Relaxed structures from a DFT study of the aqueous cleavage of the Ga-P bond of Ga(OH)2(H2O)-PH2 (a cluster model of GaP) by water; 4 further explicit waters, hydrolysis

They can include metastable forms and fragments. Learned potentials proposed many of the starting structures.

The reactants' complex (1 Ga, 16 H, 8 O and 1 P atoms, singlet), relaxed in B3LYP-D4 in a continuum of water:
26
pbc="F F F"
O 1.282 0.91 -0.188
Ga 0.111 0.511 1.236
O -1.361 -0.303 0.215
O 0.007 2.656 -1.809
P -0.75 2.342 2.403
O -0.514 -2.339 -1.169
O 1.528 -0.839 -2.222
O 0.849 -0.961 2.118
O 0.694 -3.411 1.047
O -2.405 1.488 -1.405
H 2.127 1.266 0.125
H -2.983 2.115 -0.944
H 0.538 2.037 -1.239
H 0.336 2.517 -2.71
H 0.527 2.777 2.852
H -1.032 1.602 3.584
H -0.092 -2.84 -0.428
H 0.242 -1.9 -1.632
H 1.507 -0.195 -1.463
H 2.396 -1.266 -2.169
H -1.08 -1.101 -0.35
H 0.629 -0.952 3.061
H 0.093 -3.942 1.59
H 0.74 -2.522 1.5
H -1.817 0.356 -0.397
H -1.573 1.994 -1.605

The products' complex (1 Ga, 16 H, 8 O and 1 P atoms, singlet), relaxed in B3LYP-D4 in a continuum of water:
26
pbc="F F F"
O -2.686 -0.051 2.06
Ga -1.826 -0.078 0.435
O -0.636 1.458 0.417
O -0.669 -1.515 0.307
P 2.907 -0.733 -0.861
O 0.622 1.627 -1.855
O 1.133 1.259 2.33
O -1.395 0.517 -3.296
O -2.861 0.06 -1.093
O 1.088 -1.446 2.334
H -3.357 0.646 2.104
H -0.126 1.565 -0.457
H -0.039 1.197 -2.46
H -1.14 -2.359 0.245
H 4.16 -1.094 -1.421
H 2.461 -2.062 -0.652
H 3.396 -0.544 0.456
H 1.335 0.967 -1.742
H 1.176 0.268 2.414
H 0.793 1.576 3.18
H -1.198 -0.346 -3.691
H -1.976 0.319 -2.51
H 0.048 1.436 1.165
H -3.591 0.689 -0.993
H 0.454 -1.544 1.57
H 1.928 -1.809 2.016

An intermediate (1 Ga, 16 H, 8 O and 1 P atoms, singlet), relaxed in B3LYP-D4 in a continuum of water:
26
pbc="F F F"
O -1.686 0.728 -0.123
Ga 0.17 0.853 0.053
O 1.059 2.463 -0.273
O 1.163 -0.574 0.75
P -0.413 1.411 2.619
O 0.453 0.333 -1.929
O 2.799 1.719 -2.202
O -2.787 -1.414 1.067
O -0.427 -2.76 0.432
O -0.019 -2.27 -2.216
H -1.933 0.646 -1.057
H 1.312 2.929 0.537
H 1.886 -0.797 0.144
H 0.185 -2.003 0.632
H -1.294 2.467 2.937
H 0.619 1.697 3.538
H 0.322 -0.646 -2.098
H 1.357 0.595 -2.226
H 3.595 1.313 -1.826
H 2.324 2.124 -1.43
H -2.405 -0.586 0.662
H -2.847 -1.225 2.016
H -1.31 -2.406 0.688
H -0.248 -2.53 -1.284
H -1.054 0.37 3.324
H -0.821 -2.437 -2.735
